Relaxed structures: P4/mmm MnPt(001) on Pm-3m YPt3(100)

1 cell of MnPt(001) on 1 of YPt3(100), with [1-10] along [010]; the film is strained by +2.3% and +2.3% in the plane and −2.5% along its normal. The learned potential PET-MAD placed the film on the substrate, for up to three pairs of terminations. DFT then relaxed up to 6 Å on each side of the interface, with the rest of the substrate held and the rest of the film rigid, and the same atoms of each slab alone.

The interface (8 Mn, 17 Pt and 3 Y atoms), relaxed in r2SCAN+rVV10:
28
Lattice="4.0882 0 0 0 4.0882 0 0 0 38.4" pbc="T T F"
Y 4.087 0.001 6.891
Pt 2.041 2.045 7.198
Pt 2.043 0.003 9.082
Pt 0 2.045 9.083
Y 0 0 11.143
Pt 2.045 2.046 11.166
Pt 2.045 0.001 13.19
Pt 0.001 2.044 13.19
Y 0.002 0 15.223
Pt 2.046 2.044 15.236
Pt 0.002 2.043 17.333
Pt 2.046 4.087 17.333
Mn 2.046 2.043 19.044
Mn 0.002 4.087 19.058
Pt 0.003 2.042 20.858
Pt 2.047 4.087 20.858
Mn 2.047 2.042 22.631
Mn 0.003 4.086 22.629
Pt 0.003 2.042 24.421
Pt 2.047 4.087 24.421
Mn 2.047 2.042 26.199
Mn 0.003 4.087 26.199
Pt 0.003 2.042 27.977
Pt 2.047 4.087 27.977
Mn 2.047 2.042 29.755
Mn 0.003 4.087 29.755
Pt 0.003 2.042 31.533
Pt 2.047 4.087 31.533

The strained slab of P4/mmm MnPt(001) alone (8 Mn and 8 Pt atoms), relaxed in r2SCAN+rVV10:
16
Lattice="4.0882 0 0 0 4.0882 0 0 0 25.6" pbc="T T F"
Mn 0.001 0 6.574
Mn 2.045 2.044 6.574
Pt 2.045 0 8.31
Pt 0.001 2.044 8.31
Mn 0.001 0 10.136
Mn 2.045 2.044 10.136
Pt 2.045 0 11.911
Pt 0.001 2.044 11.911
Mn 0.001 0 13.689
Mn 2.045 2.044 13.689
Pt 2.045 0 15.467
Pt 0.001 2.044 15.467
Mn 0.001 0 17.245
Mn 2.045 2.044 17.245
Pt 2.045 0 19.023
Pt 0.001 2.044 19.023
